Relaxed crystal structures

NbTe2 (P63/mmc), relaxed in rev-vdW-DF2:
{"group": "P6_3/mmc", "cell": {"a": 3.681, "c": 13.398}, "sites": [["Nb", "2b", 0, 0, 0.25], ["Te", "4f", "1/3", "2/3", 0.1135]]}

Ba2Cu (P63/mmc), relaxed in r2SCAN+rVV10:
{"group": "P6_3/mmc", "cell": {"a": 4.435, "c": 15.884}, "sites": [["Cu", "2b", 0, 0, 0.25], ["Ba", "4f", "1/3", "2/3", 0.1257]]}

MgHg2 (P63/mmc), relaxed in r2SCAN+rVV10:
{"group": "P6_3/mmc", "cell": {"a": 3.362, "c": 13.452}, "sites": [["Mg", "2b", 0, 0, 0.25], ["Hg", "4f", "1/3", "2/3", 0.0881]]}

Hg2Cd (P63/mmc), relaxed in r2SCAN+rVV10:
{"group": "P6_3/mmc", "cell": {"a": 3.106, "c": 16.533}, "sites": [["Cd", "2b", 0, 0, 0.25], ["Hg", "4f", "1/3", "2/3", 0.0844]]}

VTe2 (P63/mmc), relaxed in r2SCAN+rVV10:
{"group": "P6_3/mmc", "cell": {"a": 3.631, "c": 13.649}, "sites": [["V", "2b", 0, 0, 0.25], ["Te", "4f", "1/3", "2/3", 0.124]]}

NbPo2 (P63/mmc), relaxed in r2SCAN+rVV10:
{"group": "P6_3/mmc", "cell": {"a": 3.811, "c": 14.388}, "sites": [["Nb", "2b", 0, 0, 0.25], ["Po", "4f", "1/3", "2/3", 0.1183]]}

NbPo2 (P63/mmc), no spin, relaxed in r2SCAN+rVV10:
{"group": "P6_3/mmc", "cell": {"a": 3.79, "c": 14.132}, "sites": [["Nb", "2b", 0, 0, 0.25], ["Po", "4f", "1/3", "2/3", 0.1162]]}

Tl2S (P63/mmc), relaxed in r2SCAN+rVV10:
{"group": "P6_3/mmc", "cell": {"a": 3.982, "c": 13.135}, "sites": [["S", "2b", 0, 0, 0.25], ["Tl", "4f", "1/3", "2/3", 0.1147]]}

Tl2Se (P63/mmc), relaxed in r2SCAN+rVV10:
{"group": "P6_3/mmc", "cell": {"a": 4.201, "c": 12.528}, "sites": [["Se", "2b", 0, 0, 0.25], ["Tl", "4f", "1/3", "2/3", 0.1066]]}

In2Se (P63/mmc), relaxed in r2SCAN:
{"group": "P6_3/mmc", "cell": {"a": 4.171, "c": 11.199}, "sites": [["Se", "2b", 0, 0, 0.25], ["In", "4f", "1/3", "2/3", 0.0931]]}

Tl2Te (P63/mmc), relaxed in r2SCAN:
{"group": "P6_3/mmc", "cell": {"a": 4.591, "c": 12.226}, "sites": [["Te", "2b", 0, 0, 0.25], ["Tl", "4f", "1/3", "2/3", 0.0981]]}

TaTe2 (P63/mmc), relaxed in r2SCAN+rVV10:
{"group": "P6_3/mmc", "cell": {"a": 3.691, "c": 14.034}, "sites": [["Ta", "2b", 0, 0, 0.25], ["Te", "4f", "1/3", "2/3", 0.1207]]}

NbPo2 (C2/m), relaxed in r2SCAN+rVV10:
{"group": "C2/m", "cell": {"a": 15.439, "b": 3.737, "c": 9.759, "beta": 111.99}, "sites": [["Nb", "2a", 0, 0, 0], ["Nb", "4i", 0.364, 0, 0.7154], ["Po", "4i", 0.0043, 0, 0.3083], ["Po", "4i", 0.2948, 0, 0.3822], ["Po", "4i", 0.3515, 0, 0.9892]]}

NbPo2 (C2/m), relaxed in r2SCAN+rVV10:
{"group": "C2/m", "cell": {"a": 15.602, "b": 11.167, "c": 9.709, "beta": 111.66}, "sites": [["Nb", "2a", 0, 0, 0], ["Nb", "4g", 0, 0.3003, 0], ["Nb", "4i", 0.3653, 0, 0.7142], ["Nb", "8j", 0.1376, 0.1619, 0.2834], ["Po", "4i", 0.0054, 0, 0.3112], ["Po", "4i", 0.2959, 0, 0.3804], ["Po", "4i", 0.3659, 0, 0.9933], ["Po", "8j", 0.0058, 0.3289, 0.3083], ["Po", "8j", 0.1538, 0.1605, 0.009], ["Po", "8j", 0.2078, 0.1663, 0.6196]]}
